Relaxed structures: amorphous SiO2/HfO2 with an oxide layer of 75% Ga and 25% Ho

Each slab has the added oxide between SiO2 below and HfO2 above. Learned potentials melted, quenched and relaxed it. DFT then relaxed only its middle, for up to 12 steps.

A slab (Ga6Hf24Ho2O108Si24), relaxed in r2SCAN:
164
Lattice="10.5 0 0 0 10.5 0 0 0 29" pbc="T T F"
O 8.869 8.301 5.385
O 10.175 5.834 5.507
O 0.759 0.532 5.643
O 6.502 7.397 5.633
O 6.655 10.052 5.636
O 0.396 3.266 5.688
O 6.299 2.237 5.772
O 8.28 4 5.787
O 0.887 8.255 5.947
Si 7.415 8.677 6.03
Si 10.03 7.358 6.073
Si 9.808 4.388 6.181
O 5.803 4.938 6.185
Si 6.811 3.659 6.378
Si 0.844 1.93 6.493
Si 6.358 0.833 6.617
Si 0.954 9.727 6.629
Si 6.037 6.415 6.828
O 2.39 1.992 7.056
O 4.859 0.7 7.333
O 2.43 9.941 7.297
O 7.738 0.859 7.515
O 4.779 7.23 7.47
O 9.678 7.114 7.636
O 10.222 1.77 7.693
O 7.6 8.695 7.672
O 10.159 9.803 7.651
Si 3.263 0.778 7.767
O 9.866 4.404 7.796
O 6.827 3.411 7.975
O 7.197 6.24 7.987
Si 9.21 0.554 8.162
Si 8.287 7.394 8.405
O 2.878 5.903 8.537
O 4.265 3.652 8.794
Si 3.914 7.117 8.813
O 1.583 3.709 9.008
Si 5.789 3.288 9.221
Si 0.146 4.436 9.219
Si 2.968 4.474 9.28
O 3.005 8.384 9.344
O 3.402 0.86 9.407
O 0.41 5.983 9.573
O 8.919 0.368 9.702
O 5.824 1.716 9.661
O 4.926 6.829 10.05
O 8.7 7.441 9.962
Si 4.68 0.883 10.385
O 10.022 3.88 10.631
O 5.924 4.068 10.644
Si 10.15 6.98 10.592
O 0.658 8.214 10.74
Si 2.248 8.543 10.809
O 3.251 4.613 10.857
Si 8.984 0.784 11.245
O 2.241 10.064 11.348
O 8.028 2.119 11.432
O 0.027 1.085 11.604
O 5.014 0.269 11.743
Si 4.662 4.356 11.668
Si 4.669 7.135 11.663
O 3.082 7.556 11.785
O 9.942 6.144 11.963
Si 10.203 4.546 12.147
O 5.662 8.179 12.248
O 8.406 10.139 12.204
Si 1.23 0.3 12.405
O 4.921 5.726 12.441
O 4.214 3.085 12.587
Si 7.874 2.743 12.904
O 1.055 4.197 12.938
O 8.961 3.981 13.089
O 2.021 1.46 13.164
Ho 6.414 9.732 13.337
O 0.604 9.693 13.378
O 6.602 3.553 13.508
Hf 2.575 3.21 13.779
O 8.156 1.549 13.94
O 8.134 8.431 13.939
Ga 9.401 9.698 13.855
Ga 5.218 2.855 14.677
O 3.898 4.503 14.791
O 5.833 0.891 14.914
Hf 7.958 4.613 15.159
O 8.97 6.178 15.179
O 3.565 2.066 15.264
O 6.338 5.91 15.261
Ga 7.516 7.411 15.301
O 3.039 9.453 15.328
O 6.057 8.726 15.46
Ga 4.14 0.338 15.6
O 9.239 10.373 15.616
Hf 7.927 1.38 15.939
O 9.168 3.115 15.911
Ga 4.625 5.761 15.893
O 6.46 3.126 16.064
O 4.229 7.292 16.954
O 0.895 7.615 17.068
Hf 2.514 8.712 17.076
O 7.802 7.728 17.222
Hf 5.959 8.772 17.43
Ho 9.701 8.925 17.374
O 7.354 10.415 17.371
O 4.665 4.812 17.535
O 7.869 4.949 17.473
O 0.709 5.089 17.461
O 1.09 10.143 17.491
O 4.375 10.222 17.467
Hf 9.806 3.832 17.793
Hf 6.25 3.676 18.045
O 8.088 2.378 18.086
O 0.549 2.451 18.403
O 5.669 1.969 18.915
Hf 0.947 6.375 18.917
Hf 4.211 6.229 19.028
Hf 7.902 6.397 18.991
O 6.011 7.368 18.963
O 2.686 7.609 18.956
Hf 0.869 0.74 19.091
Hf 7.574 0.811 19.142
O 9.632 7.455 19.095
Ga 4.454 0.585 19.224
O 9.486 10.399 19.364
O 9.499 4.894 19.543
O 2.715 0.064 19.573
O 6.21 4.921 19.612
O 2.591 5.114 19.59
O 6.024 10.016 19.572
O 0.832 0.925 21.203
O 4.336 0.92 21.202
O 7.84 0.924 21.206
O 0.836 6.176 21.215
O 4.338 6.171 21.212
O 7.843 6.173 21.211
O 0.839 3.648 21.411
O 4.335 3.644 21.401
O 7.841 3.647 21.406
O 0.84 8.895 21.403
O 4.341 8.893 21.397
O 7.844 8.896 21.4
Hf 2.589 4.762 21.698
Hf 6.088 4.761 21.692
Hf 9.59 4.764 21.699
Hf 2.59 10.01 21.682
Hf 6.092 10.011 21.686
Hf 9.591 10.015 21.689
Hf 0.837 2.173 22.793
Hf 4.336 2.173 22.788
Hf 7.838 2.175 22.793
Hf 0.841 7.429 22.798
Hf 4.342 7.427 22.792
Hf 7.843 7.427 22.793
O 2.586 0.879 23.154
O 6.087 0.88 23.159
O 9.588 0.882 23.163
O 2.59 3.321 23.225
O 6.085 3.321 23.215
O 9.587 3.324 23.225
O 2.59 6.134 23.169
O 6.093 6.131 23.163
O 9.59 6.135 23.173
O 2.593 8.576 23.216
O 6.091 8.573 23.214
O 9.591 8.578 23.221

A slab (Ga6Hf24Ho2O108Si24), relaxed in r2SCAN:
164
Lattice="10.5 0 0 0 10.5 0 0 0 29" pbc="T T F"
O 4.819 0.511 5.414
O 2.461 5.691 5.578
O 5.513 8.206 5.566
O 2.208 0.648 5.742
O 7.657 6.452 5.719
O 1.726 8.403 5.681
O 7.354 10.024 5.682
O 10.147 10.12 5.654
O 3.628 3.132 5.768
O 5.112 5.533 5.755
O 10.402 6.494 5.948
Si 5.764 9.775 6.009
Si 3.611 1.467 6.091
Si 3.704 4.766 6.181
Si 6.106 6.777 6.158
Si 1.471 6.856 6.215
Si 1.202 9.896 6.161
Si 8.765 9.824 6.499
Si 8.962 6.721 6.69
O 8.879 8.307 7.095
O 5.441 9.821 7.616
O 8.666 0.412 7.688
O 3.866 1.414 7.691
O 8.414 3.063 7.836
O 3.632 4.993 7.801
O 1.766 6.825 7.824
O 6.324 6.992 7.763
O 1.096 9.805 7.765
O 8.94 5.704 7.969
Si 5.03 0.634 8.508
Si 7.987 1.631 8.485
O 6.371 1.542 8.558
Si 3.048 6.274 8.646
Si 8.961 4.293 8.766
O 4.09 7.516 8.844
O 0.477 1.387 8.942
O 0.04 3.918 9.127
Si 5.65 7.344 9.177
Si 0.785 10.315 9.241
Si 0.836 2.689 9.816
O 9.957 9.587 9.865
O 4.349 0.605 9.986
O 2.445 2.708 9.993
O 2.673 5.613 10.048
O 8.435 1.624 10.052
O 5.932 6.065 10.143
O 5.911 8.664 10.106
O 8.327 4.494 10.274
O 1.949 10.081 10.28
Si 3.624 1.921 10.77
O 4.833 2.933 11.049
O 0.179 2.458 11.29
O 8.063 8.736 11.45
Si 9.504 9.403 11.395
Si 9.213 1.793 11.46
Si 2.845 5.921 11.627
Ho 3.467 9.452 11.567
Si 5.775 5.937 11.746
Si 6.503 8.77 11.662
O 2.983 7.481 11.798
Si 8.339 4.429 11.912
O 9.356 0.351 12.15
O 3.167 1.263 12.193
O 4.338 5.368 12.179
O 10.437 8.454 12.271
O 5.707 10.035 12.263
O 8.436 2.865 12.412
O 6.736 4.733 12.351
O 1.735 5.099 12.391
O 6.094 7.37 12.404
O 9.33 5.34 12.737
Ga 5.155 3.11 12.789
O 2.006 9.465 13.373
O 6.286 1.774 13.469
Ga 0.467 5.519 13.577
Si 0.661 8.616 13.712
Ga 2.732 0.548 13.89
Si 5.89 0.162 13.984
O 3.85 3.632 14.006
O 7.062 9.518 14.217
O 4.352 10.338 14.166
O 0.727 7.155 14.386
O 10.328 9.567 14.738
O 0.964 4.38 15.008
O 1.845 1.521 15.069
Ga 4.514 5.015 15.1
Ga 8.523 9.671 15.207
Hf 7.46 2.485 15.271
Ga 2.406 3.255 15.285
O 8.772 0.979 15.504
O 6.059 4.01 15.511
O 6.02 0.884 15.626
O 4.736 6.681 15.705
O 9.005 3.571 15.839
Ho 0.184 0.722 16.528
O 3.562 4.074 16.547
Hf 10.453 4.412 16.85
O 8.898 8.939 16.887
O 9.344 6.102 17.096
O 1.14 2.664 17.236
O 1.168 9.373 17.229
O 6.974 2.428 17.328
O 6.801 5.841 17.329
O 1.35 6.065 17.265
Hf 5.442 7.367 17.435
Hf 5.534 0.754 17.549
Hf 0.039 7.676 17.534
O 6.254 9.325 17.459
Hf 5.572 4.105 17.568
O 3.606 0.337 17.755
O 3.744 7.962 18.341
O 9.218 0.707 18.401
O 4.59 2.523 18.423
O 4.55 5.627 18.42
Hf 2.587 2.41 18.696
O 9.377 4.042 18.668
Hf 7.962 9.365 18.701
Hf 2.491 9.494 18.721
Hf 8.146 5.895 18.779
Hf 2.659 6.061 18.765
Hf 8.274 2.383 18.896
O 9.269 7.738 19.083
O 6.755 7.606 19.245
O 6.753 0.658 19.266
O 1.558 0.77 19.307
O 1.871 4.212 19.274
O 6.831 4.152 19.289
O 1.394 7.701 19.269
O 2.715 2.437 20.91
O 7.968 2.437 20.928
O 2.711 5.936 20.909
O 7.963 5.941 20.927
O 2.716 9.45 20.911
O 7.972 9.447 20.928
O 0.185 2.437 21.114
O 5.442 2.439 21.12
O 0.183 5.936 21.11
O 5.437 5.941 21.113
O 0.188 9.439 21.115
O 5.443 9.442 21.119
Hf 1.303 0.689 21.396
Hf 6.557 0.69 21.413
Hf 1.299 4.187 21.393
Hf 6.553 4.19 21.41
Hf 1.298 7.688 21.392
Hf 6.552 7.69 21.41
Hf 3.962 2.439 22.5
Hf 9.22 2.435 22.51
Hf 3.961 5.939 22.498
Hf 9.217 5.935 22.509
Hf 3.965 9.442 22.498
Hf 9.222 9.437 22.511
O 2.672 0.694 22.871
O 5.112 0.689 22.933
O 7.926 0.69 22.889
O 10.369 0.686 22.931
O 2.668 4.19 22.867
O 5.108 4.192 22.928
O 7.922 4.188 22.884
O 10.365 4.186 22.928
O 2.669 7.691 22.861
O 5.107 7.689 22.929
O 7.922 7.69 22.884
O 10.365 7.683 22.926

A slab (Ga6Hf24Ho2O108Si24), relaxed in r2SCAN:
164
Lattice="10.5 0 0 0 10.5 0 0 0 29" pbc="T T F"
O 3.032 5.545 5.499
O 1.016 7.548 5.533
O 3.666 2.724 5.575
O 10.329 9.98 5.724
O 8.821 7.913 5.8
O 6.169 8.656 5.924
O 4.324 0.111 5.96
O 1.853 0.997 6.107
O 9.912 2.078 6.22
O 6.963 6.157 6.164
Si 2.386 6.914 6.181
O 3.54 8.05 6.161
Si 10.304 8.427 6.202
Si 3.625 4.202 6.265
Si 3.38 1.358 6.427
Si 0.332 0.782 6.542
Si 7.364 7.682 6.467
Si 4.714 9.126 6.505
O 5.187 4.408 6.632
O 7.902 3.769 6.652
O 10.488 4.592 6.944
Si 6.7 4.818 7.01
Si 9.413 3.357 7.087
O 2.556 3.998 7.488
O 1.871 6.428 7.664
O 10.494 8.426 7.832
Si 1.29 4.928 7.9
O 3.558 1.579 8.034
O 0.295 0.471 8.146
O 7.48 7.823 8.067
O 4.841 9.188 8.106
O 9.469 2.91 8.648
O 6.757 5.049 8.621
Si 10.331 9.633 8.921
O 4.723 3.605 9.248
Si 4.333 2.033 9.361
O 0.741 4.687 9.418
O 8.797 9.652 9.419
Si 7.713 8.435 9.533
O 5.414 0.829 9.575
Si 5.012 9.75 9.611
Si 10.357 3.398 9.919
Si 6.053 4.313 9.888
O 0.919 9.426 10.083
O 6.311 8.956 10.185
O 0.932 2.306 10.387
O 8.343 7.306 10.523
O 3.61 9.532 10.466
O 6.888 3.104 10.581
O 3.495 2.021 10.707
O 5.748 5.379 11.04
Si 2.111 9.698 11.114
O 9.347 3.532 11.18
Si 2.096 2.095 11.48
Si 8.036 2.671 11.635
O 8.184 1.06 11.701
O 1.916 0.557 11.967
Si 8.436 7.487 12.139
O 1.829 8.647 12.328
O 4.465 7.12 12.377
O 8.802 9.068 12.384
Si 5.675 6.074 12.513
O 2.259 3.081 12.704
O 7.04 6.944 12.777
O 9.623 6.73 12.921
Si 8.102 10.451 12.92
O 7.653 3.092 13.148
Ga 3.268 7.941 13.324
O 6.592 10.068 13.314
O 5.421 4.999 13.701
Ga 0.662 8.693 13.947
O 8.997 0.474 14.149
Ho 3.802 3.311 14.089
O 1.816 7.157 14.136
O 3.822 9.34 14.377
Si 7.772 3.394 14.71
Ga 9.375 6.457 14.72
Ga 5.677 9.389 14.692
O 4.589 1.322 14.755
O 1.197 10.318 14.764
Ga 2.94 0.499 14.909
O 8.075 4.989 14.949
O 3.171 5.11 15.086
O 0.375 5.292 15.108
O 9.869 8.272 15.188
Si 1.856 5.993 15.304
O 9.105 2.757 15.493
O 6.363 3.058 15.492
O 2.356 2.213 15.585
O 5.812 7.633 15.566
Hf 10.097 0.828 15.786
Ho 5.605 5.342 15.986
O 6.101 10.16 16.334
Ga 5.672 1.495 16.461
O 2.042 6.922 16.588
Hf 9.591 4.466 16.7
O 9.141 6.429 16.689
O 8.947 10.402 17.077
O 0.468 1.777 17.379
O 4.081 4.137 17.358
Hf 9.555 8.299 17.425
O 7.771 4.231 17.476
O 0.971 4.367 17.479
Hf 5.765 8.363 17.471
O 0.792 9.548 17.538
O 4.169 1.458 17.588
Hf 2.429 2.747 17.559
O 3.875 9.126 17.701
O 5.329 6.46 17.95
O 6.834 1.635 18.111
O 7.659 8.465 18.074
Hf 2.148 8.089 18.153
O 0.258 7.181 18.652
Hf 7.786 10.469 18.922
Hf 3.932 0.15 19.116
Hf 0.406 0.512 19.064
O 2.259 1.419 19.145
Hf 7.744 3.204 19.095
Hf 4.273 5.13 19.083
Hf 0.876 5.367 19.238
O 2.708 6.515 19.252
O 9.105 1.545 19.362
O 5.841 9.731 19.404
O 9.577 4.261 19.506
O 2.501 4.033 19.576
O 9.527 9.472 19.555
O 5.93 4.001 19.661
O 2.357 9.463 19.694
O 0.697 0.154 21.265
O 4.204 0.156 21.26
O 7.707 0.151 21.269
O 0.693 5.402 21.265
O 4.202 5.401 21.262
O 7.699 5.401 21.265
O 4.205 8.132 21.445
O 0.697 2.877 21.454
O 4.2 2.88 21.455
O 7.698 2.873 21.454
O 0.701 8.13 21.457
O 7.707 8.126 21.457
Hf 2.448 3.998 21.747
Hf 5.951 3.998 21.749
Hf 9.446 3.996 21.747
Hf 2.454 9.249 21.743
Hf 5.958 9.249 21.744
Hf 9.454 9.249 21.754
Hf 0.699 1.413 22.846
Hf 4.201 1.414 22.844
Hf 7.7 1.412 22.85
Hf 0.698 6.663 22.846
Hf 4.201 6.666 22.839
Hf 7.7 6.661 22.847
O 2.456 0.125 23.211
O 5.952 0.126 23.213
O 9.454 0.124 23.226
O 2.449 5.377 23.211
O 5.951 5.376 23.217
O 9.448 5.372 23.217
O 2.449 2.566 23.274
O 5.949 2.567 23.278
O 9.448 2.565 23.275
O 2.454 7.816 23.268
O 5.949 7.817 23.269
O 9.451 7.814 23.282

A slab (Ga6Hf24Ho2O108Si24), relaxed in r2SCAN:
164
Lattice="10.5 0 0 0 10.5 0 0 0 29" pbc="T T F"
O 9.397 2.346 5.367
O 0.727 4.237 5.401
O 8.346 4.826 5.374
O 1.41 1.772 5.837
Si 9.644 3.925 5.769
O 10.32 10.194 5.858
O 3.377 3.662 6.044
O 6.551 6.678 5.981
Si 10.37 1.303 6.153
Si 1.814 3.294 6.247
O 2.364 9.515 6.362
Si 7.235 5.285 6.49
O 6.019 4.172 6.636
O 4.699 8.564 6.586
Si 0.819 9.331 6.813
O 4.219 6.012 6.905
Si 4.443 4.417 7.028
Si 5.361 7.169 6.973
O 0.429 7.787 7.141
O 9.6 4.135 7.356
Si 3.451 9.07 7.49
O 9.992 1.498 7.734
O 1.483 3.366 7.845
O 7.773 5.666 8
O 2.749 7.837 8.328
O 0.869 9.965 8.313
Si 0.24 4.218 8.474
Si 1.226 7.245 8.489
O 5.928 7.349 8.5
O 4.053 10.207 8.493
O 4.112 3.984 8.553
O 0.948 5.666 8.586
Si 10.428 0.563 8.988
O 6.753 9.98 9.136
Si 7.307 6.591 9.33
Si 5.316 0.081 9.365
O 5.459 1.666 9.449
O 8.269 7.938 9.448
O 9.188 10.427 9.758
O 10.124 3.751 9.893
O 0.683 7.8 9.911
O 7.517 3.198 10.023
Si 7.999 9.386 10.001
O 0.78 1.367 10.076
Si 3.785 4.214 10.103
O 8.433 5.687 10.308
O 2.391 3.518 10.48
Si 6.173 2.556 10.6
Si 8.702 4.167 10.605
O 3.735 5.741 10.655
O 6.287 6.497 10.738
O 4.906 10.017 10.899
O 5.048 3.655 10.988
Si 1.705 2.189 11.086
O 2.968 1.199 11.362
Si 1.03 8.218 11.403
O 2.396 9.107 11.4
Si 4.958 6.344 11.543
O 7.648 9.425 11.624
Si 3.457 10.226 11.687
O 6.428 1.73 11.971
O 10.403 9.046 12.148
O 8.768 3.844 12.202
O 1.35 6.837 12.264
O 4.45 7.675 12.334
Ga 6.274 10.454 12.276
O 1.015 2.519 12.49
O 5.125 5.439 13.073
Ga 10.173 3.435 13.215
O 4.142 10.373 13.176
Ho 9.029 9.141 13.685
Si 0.959 6.412 13.751
O 4.242 2.463 13.96
Ga 4.163 6.938 13.953
O 6.883 10.186 13.998
O 0.131 5.045 14.077
Hf 5.698 3.816 14.229
Si 3.723 0.985 14.339
O 2.462 6.131 14.496
O 10.487 7.475 14.476
O 2.177 0.796 14.671
O 9.802 2.462 14.783
O 6.817 2.072 14.952
O 7.458 4.548 15.116
Si 6.342 0.545 15.271
O 4.642 7.982 15.284
O 8.03 8.007 15.426
O 4.73 0.469 15.547
Ho 9.052 6.152 15.587
O 9.855 10.187 15.566
O 4.566 4.534 15.728
Hf 0.651 1.315 15.826
Ga 2.682 4.848 15.859
Hf 8.32 2.991 16.205
O 1.743 3.354 16.252
O 6.856 10.188 16.558
Hf 5.437 8.517 16.928
Hf 8.661 9.183 16.965
O 9.319 4.601 17.106
O 9.729 1.794 17.276
O 5.605 6.561 17.389
O 2.122 1.027 17.506
O 6.986 2.25 17.453
O 2.895 5.798 17.483
O 9.707 7.421 17.541
Ga 4.805 4.826 17.645
Ga 2.3 2.876 18.02
O 3.87 8.704 18.205
O 7.104 8.317 18.27
O 4.006 3.344 18.38
O 9.64 9.817 18.665
O 6.35 4.591 18.756
O 0.755 3.283 18.999
Hf 9.876 4.731 18.998
Hf 2.837 7.019 19.079
Hf 2.843 10.416 19.053
Hf 6.539 6.625 19.224
Hf 9.847 1.494 19.258
Hf 6.657 2.594 19.304
O 1.583 8.638 19.254
Hf 10.187 8.037 19.385
O 8.58 3.352 19.477
O 0.928 6.168 19.646
O 4.498 0.702 19.716
O 8.471 6.214 19.742
O 7.972 0.979 19.804
O 4.569 6.307 19.805
O 1.133 0.709 19.853
O 2.889 2.136 21.401
O 6.389 2.138 21.401
O 9.883 2.14 21.403
O 2.888 7.388 21.413
O 6.389 7.39 21.414
O 9.881 7.391 21.415
O 2.891 4.862 21.604
O 6.392 4.863 21.606
O 9.891 4.864 21.608
O 2.89 10.109 21.598
O 6.391 10.11 21.601
O 9.89 10.111 21.601
Hf 1.14 0.725 21.884
Hf 4.642 0.724 21.884
Hf 8.14 0.728 21.887
Hf 1.14 5.977 21.898
Hf 4.643 5.976 21.898
Hf 8.14 5.98 21.901
Hf 2.891 3.387 22.987
Hf 6.392 3.387 22.989
Hf 9.891 3.388 22.99
Hf 2.89 8.643 22.993
Hf 6.391 8.642 22.995
Hf 9.889 8.644 22.997
O 1.139 2.095 23.355
O 4.64 2.094 23.356
O 8.139 2.095 23.361
O 1.144 4.535 23.421
O 4.641 4.534 23.419
O 8.142 4.536 23.422
O 1.138 7.348 23.368
O 4.639 7.347 23.369
O 8.138 7.348 23.376
O 1.141 9.79 23.415
O 4.639 9.79 23.416
O 8.141 9.791 23.418

A slab (Ga6Hf24Ho2O108Si24), relaxed in r2SCAN:
164
Lattice="10.5 0 0 0 10.5 0 0 0 29" pbc="T T F"
O 9.19 0.723 5.329
O 6.332 1.3 5.308
O 3.861 0.31 5.471
O 1.359 10.039 5.554
O 3.289 8.157 5.735
O 3.444 5.372 5.887
Si 7.74 1.018 6.082
Si 2.856 9.693 6.117
Si 10.483 0.13 6.2
Si 4.929 1.329 6.162
O 4.402 2.863 6.242
Si 3.821 6.833 6.514
O 5.456 6.79 6.531
Si 3.469 4.04 6.837
O 7.414 4.981 6.801
O 1.947 3.514 6.887
O 8.003 7.577 6.897
O 7.447 10.14 6.864
O 9.841 3.925 7.035
O 0.426 1.409 7.07
O 7.867 2.301 7.069
O 9.927 9.384 7.073
Si 6.879 6.454 7.226
Si 0.567 2.962 7.461
Si 8.284 3.799 7.497
Si 8.409 9.022 7.502
O 5.157 0.792 7.695
O 3.045 9.826 7.747
O 3.082 6.84 7.992
O 3.98 4.497 8.342
O 5.314 8.679 8.515
Si 4.472 10.071 8.521
O 6.716 6.516 8.845
O 0.556 2.949 9.079
O 8.104 3.951 9.088
O 8.279 9.181 9.094
Si 3.529 5.815 9.209
Si 5.814 7.592 9.647
O 3.844 10.45 9.954
O 4.565 6.683 10.132
O 2.579 5.157 10.355
Si 0.275 2.607 10.603
Si 8.332 8.576 10.594
O 0.109 1.029 10.69
Si 7.968 3.755 10.675
O 9.089 7.151 10.812
O 6.701 8.295 10.828
O 6.776 2.746 11.067
O 9.416 3.251 11.166
O 1.412 9.424 11.168
Si 2.897 10.108 11.241
O 4.204 3.17 11.285
Si 2.856 4.072 11.539
O 7.636 5.108 11.499
O 1.482 3.144 11.595
O 9.143 9.588 11.552
Si 0.108 10.296 11.743
Si 5.483 2.433 11.978
O 5.502 0.81 12.08
O 2.787 0.942 12.114
Si 8.653 6.237 12.089
O 3.93 9.108 12.073
O 9.919 5.518 12.813
Si 4.877 10.101 12.926
O 3.068 4.673 13.008
O 0.319 0.321 13.248
O 7.884 7.13 13.167
O 5.617 2.85 13.572
Ho 1.768 1.724 13.771
O 5.992 9.317 13.79
O 8.686 3.459 14.002
Si 9.827 4.591 14.16
Ga 6.515 7.599 14.176
O 3.949 0.066 14.255
O 0.774 3.833 14.406
Ga 6.991 3.677 14.499
Ga 2.192 5.069 14.522
O 1.531 6.71 14.792
O 4.702 7.234 14.779
O 6.622 5.422 15.053
Ga 4.272 8.975 15.279
O 9.551 5.522 15.455
Ho 4.918 1.505 15.684
O 2.921 2.222 15.772
Ga 4.929 5.747 15.878
O 7.053 7.802 15.95
O 3.349 4.801 15.966
Si 1.286 7.701 15.989
O 6.558 2.859 16.082
O 10.379 8.43 16.143
O 2.609 8.724 16.068
Ga 8.099 6.226 16.213
O 5.074 9.89 16.732
Hf 2.748 3.351 17.497
O 5.502 5.153 17.52
O 1.503 7.189 17.621
O 1.113 4.59 17.689
O 8.297 4.718 17.69
O 1.089 2.093 17.773
O 4.717 2.379 17.803
O 8.401 7.259 17.84
Hf 6.584 8.672 17.818
O 8.275 9.846 17.777
O 8.351 2.184 17.949
O 4.737 7.571 17.863
Hf 6.645 3.472 18.033
Hf 9.96 8.77 18.12
O 1.261 9.748 18.101
Hf 10.003 3.438 18.221
Hf 3.02 8.687 18.164
O 3.2 4.941 19.069
O 6.275 10.269 19.172
Hf 8.178 0.753 19.315
Hf 1.367 5.948 19.27
Hf 4.89 6.079 19.291
Hf 1.255 0.836 19.355
Hf 4.741 1.108 19.407
Hf 8.291 6.016 19.422
O 3.293 10.242 19.358
O 10.042 4.909 19.631
O 9.931 10.27 19.612
O 2.936 2.24 19.74
O 6.576 4.893 19.684
O 6.611 7.514 19.687
O 10.138 7.458 19.738
O 6.525 2.24 19.787
O 10.104 2.255 19.849
O 2.956 7.433 19.79
O 1.295 1.089 21.451
O 4.791 1.09 21.453
O 8.294 1.089 21.452
O 1.295 6.34 21.455
O 4.792 6.339 21.456
O 8.291 6.341 21.456
O 1.292 3.611 21.644
O 4.793 3.611 21.648
O 8.293 3.611 21.647
O 1.293 8.861 21.646
O 4.796 8.864 21.645
O 8.292 8.861 21.649
Hf 3.042 2.493 21.937
Hf 6.543 2.494 21.937
Hf 10.043 2.493 21.936
Hf 3.044 7.744 21.939
Hf 6.542 7.742 21.942
Hf 10.043 7.743 21.941
Hf 1.293 5.077 23.034
Hf 4.792 5.077 23.037
Hf 8.293 5.077 23.035
Hf 1.294 10.328 23.033
Hf 4.794 10.328 23.034
Hf 8.294 10.327 23.035
O 3.042 1.117 23.409
O 6.544 1.111 23.404
O 10.043 1.113 23.405
O 3.043 6.368 23.412
O 6.54 6.363 23.412
O 10.043 6.364 23.409
O 3.04 3.926 23.463
O 6.544 3.922 23.466
O 10.043 3.924 23.464
O 3.044 9.178 23.462
O 6.542 9.171 23.471
O 10.044 9.174 23.467

A slab (Ga6Hf24Ho2O108Si24), relaxed in r2SCAN:
164
Lattice="10.5 0 0 0 10.5 0 0 0 28" pbc="T T F"
O 3.067 4.83 5.047
O 4.667 7.1 5.115
O 5.625 4.54 5.167
O 2.52 8.545 5.242
O 5.421 1.825 5.428
O 1.335 2.779 5.457
O 0.708 10.421 5.499
Si 4.436 5.567 5.561
O 0.04 7.7 5.577
O 4.965 9.688 5.56
O 9.241 5.176 5.687
O 3.071 0.876 5.948
O 7.597 3.036 5.926
Si 4.02 8.399 5.851
Si 5.995 3.208 6.032
Si 1.106 8.886 5.959
Si 1.522 1.25 6.062
Si 2.011 4.146 6.089
Si 4.64 0.647 6.193
Si 10.241 6.297 6.355
O 1.077 5.396 6.543
Si 8.636 4.002 6.657
O 4.352 5.691 7.182
O 9.753 3.099 7.398
O 2.792 3.655 7.442
O 3.855 8.33 7.481
O 1.115 1.322 7.607
O 5.402 3.393 7.556
O 1.316 8.785 7.586
O 5.012 0.699 7.778
O 7.817 4.798 7.813
O 9.558 6.74 7.774
Si 4.153 4.334 8.041
Si 10.461 2.067 8.416
Si 2.661 8.774 8.503
O 9.407 0.877 8.62
Si 8.626 5.834 8.743
O 3.117 10.085 9.25
Si 4.734 10.435 9.178
O 7.47 6.932 9.317
O 5.572 9.066 9.335
O 3.828 4.813 9.542
O 2.638 7.338 9.489
O 0.593 2.814 9.692
O 7.977 9.532 9.733
Si 9.04 0.184 10.015
O 9.56 5.455 10.03
Si 6.911 8.341 9.985
Si 3.056 6.014 10.346
O 4.84 1.034 10.372
O 10.328 9.892 10.622
O 8.61 1.462 10.89
O 1.493 5.015 10.918
Si 1.257 3.205 11.106
O 2.763 2.625 11.242
Si 0.052 5.94 11.248
O 0.632 7.463 11.282
O 6.581 8.189 11.546
Si 3.794 1.378 11.569
O 3.845 6.24 11.685
Si 10.462 8.862 11.866
O 2.929 0.078 11.967
O 0.249 2.848 12.306
O 9.072 8.293 12.455
Ga 8.971 1.939 12.563
O 9.923 5.574 12.67
O 4.704 1.85 12.829
Ga 7.376 9.13 12.916
Ga 5.071 5.831 12.973
O 0.663 9.797 12.996
O 6.907 5.595 13.055
O 7.79 0.475 13.154
Si 2.173 10.309 13.397
Ga 8.475 6.548 13.471
Ga 6.084 0.928 13.747
O 5.685 9.663 13.864
O 8.566 2.995 13.95
O 4.853 4.314 14.003
O 2.746 8.979 14.068
O 4.515 7.13 14.2
O 2.385 1.116 14.301
O 2.042 3.955 14.364
O 7.568 7.929 14.375
Hf 3.553 2.867 14.56
Ho 10.473 3.969 14.734
Ho 6.932 4.166 14.829
Si 3.146 7.704 14.913
O 8.854 5.623 15.083
O 5.848 1.993 15.197
O 1.957 6.71 15.27
Hf 5.879 8.266 15.36
O 3.853 8.181 16.31
O 6.225 6.383 16.372
O 10.456 2.454 16.496
O 3.867 2.864 16.573
O 8.413 9.739 16.648
O 5.897 9.695 16.727
O 0.276 4.956 16.825
O 7.653 4.223 16.912
O 3.567 0.257 17.021
O 0.581 10.378 17.027
Hf 5.35 1.252 17.074
Hf 8.82 6.031 17.134
Hf 9.251 0.923 17.194
Hf 1.776 6.33 17.238
O 3.85 5.61 17.337
O 10.468 7.36 17.446
Ga 1.975 0.978 17.492
O 7.323 1.516 17.487
Si 5.338 6.247 17.738
O 7.918 7.431 18.151
Hf 3.885 9.138 18.317
Hf 7.3 9.245 18.295
O 2.033 2.534 18.43
Hf 0.248 3.611 18.389
Hf 3.737 3.799 18.404
O 2.216 7.875 18.444
O 5.287 7.666 18.512
Hf 0.434 8.991 18.505
O 5.377 2.587 18.626
Hf 7.394 3.273 18.602
O 9.242 2.333 18.816
O 5.721 5.073 18.837
O 1.942 4.996 18.886
O 9.101 4.953 18.902
O 9.15 10.147 18.962
O 2.092 10.276 19.014
O 5.507 10.357 18.976
O 0.326 3.865 20.592
O 3.823 3.863 20.593
O 7.323 3.864 20.591
O 0.324 9.115 20.59
O 3.823 9.113 20.591
O 7.324 9.114 20.588
O 0.326 1.142 20.784
O 3.825 1.141 20.785
O 7.324 1.141 20.784
O 0.325 6.391 20.785
O 3.824 6.39 20.788
O 7.325 6.39 20.784
Hf 2.074 0.028 21.075
Hf 5.574 0.028 21.074
Hf 9.075 0.028 21.073
Hf 2.074 5.277 21.077
Hf 5.574 5.277 21.076
Hf 9.075 5.277 21.075
Hf 0.325 2.613 22.174
Hf 3.825 2.613 22.176
Hf 7.325 2.613 22.175
Hf 0.325 7.864 22.175
Hf 3.826 7.863 22.175
Hf 7.325 7.863 22.172
O 9.074 3.906 22.548
O 2.072 9.158 22.548
O 5.575 9.159 22.547
O 9.073 9.157 22.545
O 2.076 1.466 22.599
O 5.575 1.467 22.599
O 9.074 1.466 22.598
O 2.072 3.908 22.551
O 5.574 3.909 22.55
O 2.075 6.717 22.6
O 5.576 6.718 22.598
O 9.075 6.716 22.6
